Relaxed structures from a DFT study of one Ti atom on free-standing monolayer 1H-MoS2 with O in place of both S atoms of one column

They can include metastable forms and reference structures, such as a clean host or a free molecule. Learned potentials proposed many of the starting structures, and made any amorphous part.

A slab (Mo27O2S52Ti), relaxed in r2SCAN+rVV10:
82
Lattice="14.2758 8.2421 0 -14.2758 8.2421 0 0 0 17" pbc="T T F"
S -1.538 2.73 6.49
S 4.717 2.724 6.523
S -6.364 5.489 6.5
S -3.176 5.47 6.499
S -0.004 5.456 6.522
S 3.141 5.455 6.516
S 6.322 5.483 6.495
S 9.505 5.489 6.487
S -7.982 8.236 6.516
S -4.776 8.228 6.494
S -1.597 8.226 6.495
S 1.571 8.229 6.5
S 4.737 8.235 6.494
S 7.927 8.243 6.491
S 11.112 8.22 6.471
S -6.367 10.977 6.495
S -3.174 10.987 6.491
S -0.014 10.995 6.494
S 3.148 11 6.499
S 6.325 10.989 6.495
S 9.514 10.976 6.494
S -1.602 13.757 6.471
S 1.595 13.788 6.49
S 4.723 13.754 6.522
S 1.534 2.595 6.636
S -11.262 8.275 6.636
O 0.007 0.005 7.057
Mo 7.919 6.406 8.043
Mo 11.097 6.408 8.035
Mo -3.185 9.15 8.046
Mo 12.713 9.105 8.015
Mo -0.015 9.154 8.05
Mo 6.331 9.152 8.046
Mo -4.77 11.898 8.043
Mo -0.035 14.7 8.015
Mo -3.172 3.63 8.051
Mo -0.011 3.644 8.108
Mo 3.155 3.642 8.099
Mo 6.326 3.653 8.058
Mo -7.948 6.401 8.068
Mo -4.767 6.394 8.051
Mo -1.597 6.395 8.057
Mo 1.569 6.401 8.068
Mo 4.739 6.402 8.053
Mo -6.363 9.146 8.053
Mo -9.545 9.155 8.099
Mo 3.153 9.16 8.051
Mo 9.516 9.155 8.051
Mo -1.589 11.907 8.051
Mo 1.557 11.923 8.051
Mo 4.74 11.905 8.057
Mo 7.919 11.895 8.05
Mo 3.15 14.654 8.108
Mo 1.449 0.837 8.331
S -1.59 2.662 9.612
S 4.758 2.748 9.643
S -6.35 5.481 9.61
S -3.18 5.467 9.607
S -0.019 5.502 9.635
S 3.162 5.501 9.625
S 6.334 5.493 9.604
S 9.507 5.49 9.593
S -7.932 8.231 9.625
S -4.769 8.23 9.603
S -1.603 8.236 9.605
S 1.571 8.245 9.61
S 4.742 8.24 9.603
S 7.919 8.237 9.598
S 11.121 8.236 9.627
S -6.352 10.982 9.604
S -3.183 10.983 9.598
S -0.011 10.983 9.604
S 3.144 10.997 9.607
S 6.33 10.979 9.605
S 9.505 10.984 9.604
S 4.755 13.718 9.635
S -1.583 13.756 9.627
S 1.51 13.777 9.612
S 1.585 2.797 9.695
S -11.061 8.217 9.695
Ti 13.57 7.835 10.184
O 0.709 0.41 10.529

A slab (Mo27O2S52Ti, net moment 2 μB), relaxed in r2SCAN+rVV10:
82
Lattice="14.2758 8.2421 0 -14.2758 8.2421 0 0 0 17" pbc="T T F"
S -4.75 2.741 6.376
S -1.568 2.687 6.38
S 1.566 2.687 6.38
S 4.748 2.741 6.376
S -9.538 5.507 6.372
S -6.353 5.492 6.37
S -3.17 5.473 6.37
S -0.001 5.471 6.37
S 3.168 5.474 6.37
S 6.351 5.492 6.37
S 9.536 5.506 6.371
S -7.958 8.245 6.375
S -4.766 8.236 6.368
S -1.591 8.229 6.366
S 1.589 8.229 6.366
S 4.764 8.237 6.368
S 7.957 8.245 6.375
S -11.177 8.265 6.384
S 11.175 8.265 6.384
S -6.345 10.989 6.37
S -3.165 10.989 6.364
S -0.001 10.973 6.355
S 3.162 10.99 6.364
S 6.342 10.99 6.37
S -1.564 13.756 6.365
S 1.561 13.758 6.366
O -0.001 0.02 6.825
Mo -3.161 3.644 7.932
Mo -0.001 3.637 7.933
Mo 3.159 3.645 7.931
Mo 6.343 3.66 7.926
Mo -11.122 6.44 7.929
Mo -7.944 6.409 7.925
Mo -4.76 6.401 7.923
Mo -1.587 6.395 7.923
Mo 1.585 6.395 7.922
Mo 4.758 6.402 7.923
Mo 7.942 6.409 7.925
Mo 11.119 6.438 7.929
Mo -0.001 9.146 7.92
Mo -9.551 9.162 7.935
Mo -6.355 9.155 7.923
Mo -3.176 9.155 7.92
Mo 3.174 9.155 7.92
Mo 6.353 9.155 7.923
Mo 9.549 9.162 7.936
Mo -4.75 11.908 7.923
Mo -1.56 11.885 7.91
Mo 1.557 11.886 7.91
Mo 4.748 11.908 7.923
Mo 7.931 11.902 7.926
Mo -0.003 14.761 7.858
Mo -1.496 0.884 7.952
Mo 1.495 0.884 7.952
O 0 0.106 9.237
S -4.756 2.749 9.486
S -1.575 2.711 9.492
S 1.573 2.711 9.492
S 4.754 2.749 9.485
S -6.351 5.494 9.478
S -3.171 5.483 9.48
S -0.001 5.482 9.48
S 3.169 5.483 9.479
S 6.349 5.494 9.478
S -7.947 8.243 9.479
S -4.764 8.238 9.475
S -1.591 8.23 9.474
S 1.589 8.231 9.474
S 4.762 8.238 9.475
S 7.945 8.243 9.479
S -11.16 8.259 9.495
S 11.159 8.258 9.495
S -6.341 10.988 9.475
S -3.162 10.992 9.472
S -0.001 10.968 9.48
S 3.159 10.993 9.472
S 6.339 10.988 9.476
S -4.746 13.742 9.476
S 4.744 13.743 9.477
S -1.549 13.78 9.492
S 1.545 13.782 9.493
Ti -0.004 15.265 10.645

A slab (Mo27O2S52Ti), relaxed in r2SCAN+rVV10:
82
Lattice="14.2758 8.2421 0 -14.2758 8.2421 0 0 0 17" pbc="T T F"
S -4.768 2.753 6.53
S -1.545 2.791 6.524
S -6.357 5.511 6.546
S -3.173 5.513 6.547
S 7.916 8.232 6.547
S 11.088 8.184 6.526
S 6.325 10.991 6.546
S 4.735 2.748 6.596
S -9.548 5.512 6.568
S 0.01 5.479 6.587
S 3.153 5.455 6.597
S 6.338 5.489 6.576
S 1.573 8.235 6.58
S 4.737 8.228 6.563
S -11.193 8.263 6.632
S -7.956 8.257 6.569
S -4.758 8.267 6.563
S -1.586 8.251 6.576
S -6.346 11.004 6.58
S -3.148 11.025 6.596
S -0.013 11.008 6.596
S 3.147 11.002 6.568
S -4.74 13.736 6.588
S 1.523 13.802 6.632
S 1.562 2.645 6.652
S -1.511 13.807 6.652
O -0.036 0.02 7.237
Mo -1.666 0.964 8.039
Mo -6.355 3.668 8.092
Mo -3.188 3.674 8.089
Mo 6.339 3.664 8.14
Mo -7.942 6.416 8.113
Mo -4.764 6.423 8.104
Mo -1.591 6.41 8.125
Mo 1.58 6.405 8.145
Mo 4.747 6.401 8.132
Mo 7.929 6.414 8.125
Mo -9.528 9.162 8.149
Mo -6.352 9.165 8.123
Mo -3.171 9.171 8.131
Mo -0.004 9.161 8.14
Mo 3.163 9.159 8.123
Mo 6.331 9.156 8.104
Mo 9.501 9.166 8.089
Mo -4.757 11.912 8.145
Mo 1.577 11.911 8.149
Mo 4.749 11.911 8.113
Mo 3.158 3.633 8.175
Mo 0.009 3.659 8.161
Mo -11.111 6.414 8.161
Mo -1.568 11.931 8.175
Mo -3.164 14.646 8.162
Mo -12.754 9.085 8.258
Mo 0.03 14.741 8.258
S -4.774 2.756 9.644
S -1.596 2.74 9.695
S -9.505 5.487 9.686
S -6.348 5.495 9.655
S -3.191 5.493 9.66
S -0.01 5.506 9.7
S 3.168 5.49 9.704
S 6.343 5.503 9.687
S 9.502 5.497 9.701
S -11.069 8.243 9.729
S -7.926 8.237 9.681
S -4.764 8.244 9.673
S -1.595 8.239 9.687
S 1.587 8.246 9.691
S 4.754 8.245 9.673
S 7.924 8.259 9.66
S 11.106 8.254 9.696
S -9.509 10.987 9.711
S -6.349 10.986 9.691
S -3.172 10.994 9.704
S 0.006 10.982 9.711
S 3.179 10.986 9.681
S 6.343 10.991 9.655
S 1.603 13.705 9.729
S 1.566 2.702 9.756
S -1.558 13.774 9.757
O 0.465 16.211 9.752
Ti -0.956 0.554 10.476

A slab (Mo27O2S52Ti, net moment 2 μB), relaxed in r2SCAN+rVV10:
82
Lattice="14.2758 8.2421 0 -14.2758 8.2421 0 0 0 17" pbc="T T F"
S -3.146 5.742 6.84
S 7.72 8.077 6.841
S 1.606 2.634 6.949
S 3.148 5.428 6.944
S 6.281 5.401 6.933
S -11.054 8.183 6.924
S -7.901 8.213 6.938
S 1.585 8.227 6.937
S 4.693 8.182 6.94
S -4.75 8.311 6.94
S -1.547 8.326 6.933
S -9.518 10.924 6.938
S -6.343 10.98 6.937
S -3.138 11.025 6.944
S 0.046 11.005 6.939
S 3.202 10.959 6.938
S 1.651 13.704 6.924
S 4.807 13.697 6.942
S -1.489 13.756 6.948
S -1.555 2.812 6.95
S -6.31 5.479 6.951
S 0.017 5.495 6.954
S 11.053 8.164 6.951
S 6.366 10.948 6.951
S 9.566 10.948 6.968
S -4.761 13.704 6.954
O 0.245 16.329 7.279
Mo 0.084 3.643 8.5
Mo 3.176 3.583 8.5
Mo -3.111 4.138 8.5
Mo 4.719 6.342 8.5
Mo 7.836 6.32 8.5
Mo -7.892 6.388 8.5
Mo 1.588 6.398 8.5
Mo -4.738 6.493 8.5
Mo -1.566 6.52 8.5
Mo 9.127 8.849 8.5
Ti 13.281 8.804 8.5
Mo -12.622 9.015 8.5
Mo -9.487 9.102 8.5
Mo 3.154 9.13 8.5
Mo 6.273 9.08 8.5
Mo -6.34 9.169 8.5
Mo -3.144 9.208 8.5
Mo 0.033 9.188 8.5
Mo 11.223 9.993 8.5
Mo -7.951 11.843 8.5
Mo -4.758 11.891 8.5
Mo -1.526 11.923 8.5
Mo 1.639 11.888 8.5
Mo 4.787 11.864 8.5
Mo 7.941 11.887 8.5
Mo -3.123 14.571 8.5
Mo 0.146 14.645 8.5
Mo 3.228 14.608 8.5
O 0.245 16.329 9.72
S -1.555 2.813 10.05
S -6.309 5.479 10.049
S 0.016 5.495 10.046
S 11.053 8.164 10.049
S 6.366 10.948 10.049
S 9.566 10.948 10.032
S -4.761 13.704 10.046
S 1.606 2.634 10.051
S 3.148 5.428 10.055
S 6.281 5.401 10.067
S -11.054 8.183 10.076
S -7.901 8.213 10.062
S 1.585 8.227 10.063
S 4.693 8.182 10.06
S -4.75 8.311 10.06
S -1.547 8.326 10.067
S -9.518 10.924 10.061
S -6.343 10.98 10.063
S -3.138 11.025 10.056
S 0.046 11.005 10.062
S 3.202 10.959 10.062
S 1.651 13.704 10.076
S 4.807 13.697 10.058
S -1.489 13.756 10.052
S -3.146 5.742 10.16
S 7.72 8.077 10.16

A slab (Mo27O2S52Ti, net moment 2 μB), relaxed in r2SCAN+rVV10:
82
Lattice="14.2758 8.2421 0 -14.2758 8.2421 0 0 0 17" pbc="T T F"
S 10.691 8.046 6.636
S -1.545 2.792 6.89
S -6.312 5.502 6.927
S -3.158 5.512 6.907
S 0.021 5.624 6.883
S 4.66 8.223 6.929
S 7.72 8.174 6.862
S -4.697 8.257 6.949
S -1.574 8.299 6.938
S 1.57 8.283 6.946
S 3.143 11.039 6.937
S 6.307 10.977 6.904
S 9.453 10.986 6.862
S -4.857 13.653 6.919
S -1.562 13.807 6.938
S 3.147 5.444 6.985
S 6.272 5.442 6.957
S -9.463 5.486 6.968
S -10.86 8.201 7.003
S -7.805 8.221 6.984
S -9.484 10.942 7.039
S -6.349 10.962 6.978
S -3.16 11.03 6.951
S 0.002 11.058 6.951
S 1.575 13.877 6.995
S 1.582 2.614 7.085
O 13.764 8.203 7.335
Mo 12.02 9.047 8.203
Mo -3.202 3.649 8.419
Mo 10.986 6.396 8.426
Mo 9.295 9.095 8.382
Mo 7.918 11.888 8.449
Ti -0.002 1.344 8.498
Mo 0 3.933 8.502
Mo -7.849 6.385 8.527
Mo -4.712 6.406 8.488
Mo 4.709 6.406 8.516
Mo 7.846 6.385 8.476
Mo -1.578 6.454 8.485
Mo 1.576 6.455 8.519
Mo -6.249 9.138 8.54
Mo 6.247 9.138 8.464
Mo -3.135 9.197 8.508
Mo -0.001 9.213 8.502
Mo 3.133 9.197 8.497
Mo -4.773 11.888 8.514
Mo 4.771 11.888 8.489
Mo -1.586 11.98 8.497
Mo 1.583 11.98 8.506
Mo -0.001 14.816 8.5
Mo 3.2 3.649 8.584
Mo -10.988 6.396 8.575
Mo -9.298 9.095 8.62
Mo -7.92 11.888 8.554
Mo -12.024 9.047 8.795
O -13.768 8.204 9.663
S -1.584 2.613 9.916
S -6.274 5.442 10.047
S -3.149 5.444 10.019
S 9.462 5.486 10.034
S 7.803 8.221 10.02
S 10.859 8.201 9.998
S 9.483 10.942 9.964
S 6.347 10.963 10.026
S -1.577 13.878 10.005
S 1.543 2.79 10.111
S 3.156 5.511 10.097
S 6.31 5.502 10.076
S -0.023 5.624 10.122
S -7.724 8.175 10.141
S -4.663 8.223 10.075
S -1.572 8.283 10.058
S 1.572 8.299 10.067
S 4.695 8.257 10.055
S -9.456 10.985 10.141
S -6.309 10.977 10.1
S -3.145 11.039 10.066
S 3.158 11.031 10.053
S -0.004 11.059 10.053
S 4.854 13.654 10.084
S 1.559 13.808 10.063
S -10.696 8.047 10.364

A slab (Mo27O2S52Ti, net moment 2 μB), relaxed in r2SCAN+rVV10:
82
Lattice="14.2758 8.2421 0 -14.2758 8.2421 0 0 0 17" pbc="T T F"
S -4.759 2.748 6.493
S -1.536 2.746 6.488
S 4.72 2.739 6.521
S -9.55 5.527 6.52
S -6.362 5.504 6.498
S -3.173 5.485 6.497
S -0.001 5.471 6.52
S 3.143 5.47 6.514
S 6.325 5.498 6.493
S 9.508 5.504 6.485
S -4.774 8.243 6.493
S -1.595 8.241 6.493
S 1.574 8.244 6.498
S 4.74 8.25 6.493
S 11.114 8.235 6.469
S -7.979 8.251 6.514
S 7.93 8.258 6.489
S -6.364 10.992 6.493
S -3.172 11.002 6.489
S -0.012 11.01 6.493
S 3.151 11.015 6.497
S 6.327 11.004 6.493
S -1.599 13.772 6.469
S 1.598 13.803 6.488
S 1.537 2.61 6.633
S -11.259 8.29 6.633
O 0.01 0.02 7.054
Mo -3.17 3.645 8.049
Mo -6.354 3.668 8.048
Mo -4.764 6.409 8.05
Mo 7.922 6.421 8.041
Mo 11.1 6.423 8.033
Mo 12.716 9.12 8.013
Mo -3.183 9.165 8.045
Mo -0.013 9.169 8.048
Mo 3.156 9.175 8.05
Mo 6.333 9.167 8.045
Mo 9.519 9.171 8.05
Mo -4.767 11.913 8.041
Mo -1.587 11.922 8.049
Mo 1.56 11.938 8.049
Mo -0.032 14.715 8.013
Mo -0.009 3.659 8.106
Mo 3.158 3.656 8.096
Mo 6.329 3.668 8.056
Mo -11.124 6.427 8.106
Mo -7.946 6.416 8.066
Mo -1.594 6.41 8.056
Mo 1.571 6.416 8.066
Mo 4.741 6.416 8.051
Mo -9.543 9.17 8.096
Mo -6.361 9.161 8.051
Mo 4.742 11.92 8.055
Mo 1.45 0.851 8.327
S -1.587 2.678 9.61
S -4.768 2.757 9.602
S 4.76 2.762 9.641
S -6.348 5.496 9.608
S -3.178 5.482 9.605
S -0.016 5.516 9.633
S 3.164 5.515 9.623
S 6.336 5.508 9.602
S 9.51 5.505 9.591
S -7.93 8.246 9.623
S -4.767 8.245 9.601
S -1.6 8.251 9.604
S 1.573 8.26 9.608
S 4.745 8.255 9.601
S 7.922 8.252 9.596
S 11.124 8.251 9.625
S -6.35 10.997 9.602
S -3.181 10.998 9.596
S -0.009 10.998 9.602
S 3.146 11.012 9.605
S 6.333 10.994 9.604
S 4.757 13.733 9.633
S -1.58 13.771 9.625
S 1.513 13.792 9.61
S 1.586 2.811 9.692
S -11.06 8.232 9.692
Ti 13.573 7.85 10.183
O 0.711 0.425 10.531

A slab (Mo27O2S52Ti, net moment 2 μB), relaxed in r2SCAN+rVV10:
82
Lattice="14.2758 8.2421 0 -14.2758 8.2421 0 0 0 17" pbc="T T F"
S -4.756 2.749 6.494
S -1.571 2.744 6.471
S 1.553 2.744 6.471
S 4.739 2.749 6.494
S -6.363 5.505 6.495
S -3.183 5.49 6.491
S -0.009 5.5 6.487
S 3.166 5.49 6.491
S 6.345 5.505 6.495
S 9.54 5.509 6.522
S -11.152 8.201 6.49
S 11.134 8.202 6.49
S -7.961 8.25 6.499
S -4.771 8.257 6.494
S -1.595 8.26 6.495
S 1.578 8.26 6.495
S 4.754 8.257 6.494
S 7.943 8.25 6.499
S -6.35 11.002 6.5
S -3.162 11.029 6.516
S -0.009 11.029 6.523
S 3.144 11.029 6.516
S 6.332 11.002 6.5
S 4.718 13.752 6.522
S -1.489 13.85 6.635
S 1.471 13.85 6.635
O -0.009 16.468 7.057
Mo -1.537 0.915 8.015
Mo 1.519 0.915 8.015
Mo -6.35 3.671 8.05
Mo -0.009 3.663 8.035
Mo 6.332 3.671 8.05
Mo -4.769 6.418 8.046
Mo -1.596 6.416 8.043
Mo 1.578 6.416 8.043
Mo 4.751 6.418 8.046
Mo -3.179 3.658 8.051
Mo 3.161 3.658 8.051
Mo -11.124 6.422 8.108
Mo -7.949 6.42 8.057
Mo 7.931 6.42 8.057
Mo 11.106 6.422 8.108
Mo -9.555 9.167 8.051
Mo -6.365 9.166 8.051
Mo -3.183 9.172 8.052
Mo -0.009 9.172 8.057
Mo 3.165 9.172 8.052
Mo 6.347 9.166 8.051
Mo 9.538 9.167 8.051
Mo -4.767 11.918 8.067
Mo -1.584 11.923 8.098
Mo 1.566 11.923 8.098
Mo 4.75 11.918 8.067
Mo -0.009 14.804 8.329
S -1.581 2.728 9.627
S 1.563 2.728 9.627
S -4.768 2.753 9.604
S 4.75 2.753 9.604
S -9.512 5.5 9.635
S -6.351 5.505 9.605
S -3.182 5.5 9.598
S -0.009 5.498 9.592
S 3.165 5.5 9.598
S 6.334 5.505 9.605
S 9.494 5.5 9.635
S -4.773 8.25 9.602
S -1.599 8.245 9.604
S 1.581 8.245 9.604
S 4.756 8.25 9.602
S -11.185 8.28 9.612
S -7.96 8.255 9.607
S 7.943 8.255 9.607
S 11.167 8.28 9.612
S -6.363 10.994 9.61
S -3.191 10.988 9.625
S -0.009 10.983 9.642
S 3.173 10.988 9.625
S 6.346 10.994 9.61
S -1.638 13.706 9.694
S 1.62 13.706 9.694
Ti -0.009 0.808 10.184
O -0.009 15.659 10.529

A slab (Mo27O2S52Ti, net moment 2 μB), relaxed in r2SCAN+rVV10:
82
Lattice="14.2758 8.2421 0 -14.2758 8.2421 0 0 0 17" pbc="T T F"
S -1.631 2.886 6.791
S -6.36 5.524 6.779
S -3.198 5.567 6.79
S 4.702 8.18 6.829
S 7.864 8.197 6.794
S 11.032 8.173 6.767
S -7.916 8.262 6.836
S -4.741 8.317 6.807
S -1.584 8.279 6.832
S 3.135 10.981 6.831
S 6.299 10.959 6.785
S 9.457 10.994 6.771
S 4.75 13.723 6.845
S 4.7 2.732 6.934
S 3.124 5.381 6.917
S -0.006 5.463 6.88
S 6.313 5.467 6.869
S 9.56 5.523 6.902
S -11.095 8.182 6.92
S 1.556 8.206 6.857
S -6.346 11.04 6.863
S -0.018 11.037 6.885
S -3.134 11.082 6.879
S 1.54 13.834 6.997
S -1.453 13.901 7.005
S 1.514 2.53 7.117
O -0.039 0.171 8.007
Mo -1.934 1.143 8.329
Mo -3.272 3.742 8.345
Mo -4.778 6.466 8.341
Mo 9.417 9.15 8.342
Mo 7.888 11.913 8.321
Mo 6.333 3.658 8.444
Mo -7.906 6.404 8.372
Mo -1.61 6.444 8.389
Mo 1.559 6.382 8.44
Mo 4.722 6.374 8.425
Mo 7.906 6.414 8.408
Mo 3.15 9.136 8.389
Mo 6.3 9.128 8.356
Mo -6.318 9.187 8.385
Mo -3.159 9.207 8.392
Mo -0.012 9.168 8.409
Mo -4.751 11.935 8.434
Mo 1.601 11.887 8.439
Mo 4.757 11.87 8.372
Mo 3.128 3.595 8.53
Mo -0.124 3.698 8.505
Mo -11.014 6.368 8.497
Mo 11.124 6.471 8.482
Mo -9.452 9.114 8.46
Mo -1.563 11.974 8.476
Mo -12.416 8.922 8.732
Mo 0.104 14.722 8.695
S -6.329 5.49 9.898
S -3.243 5.564 9.912
S 4.734 8.23 9.944
S -4.743 8.271 9.928
S 7.871 8.252 9.934
S 6.341 10.963 9.902
S 9.423 11.007 9.877
Ti -0.257 1.038 9.997
S -1.791 2.919 10.031
S -0.059 5.548 10.004
S 3.145 5.478 10.015
S 6.33 5.498 9.981
S 9.501 5.525 9.989
S -7.826 8.215 9.959
S 1.572 8.241 9.963
S -1.604 8.265 9.954
S 11.001 8.339 9.981
S 3.197 10.946 9.954
S -9.491 10.964 10.025
S -6.333 10.994 9.976
S -3.166 11.015 9.987
S 0.006 10.978 9.99
S 4.862 13.655 9.973
S 1.693 13.606 10.068
S -1.556 13.786 10.099
S 1.492 2.678 10.168
S -10.795 8.114 10.165
O 0.698 16.011 10.233
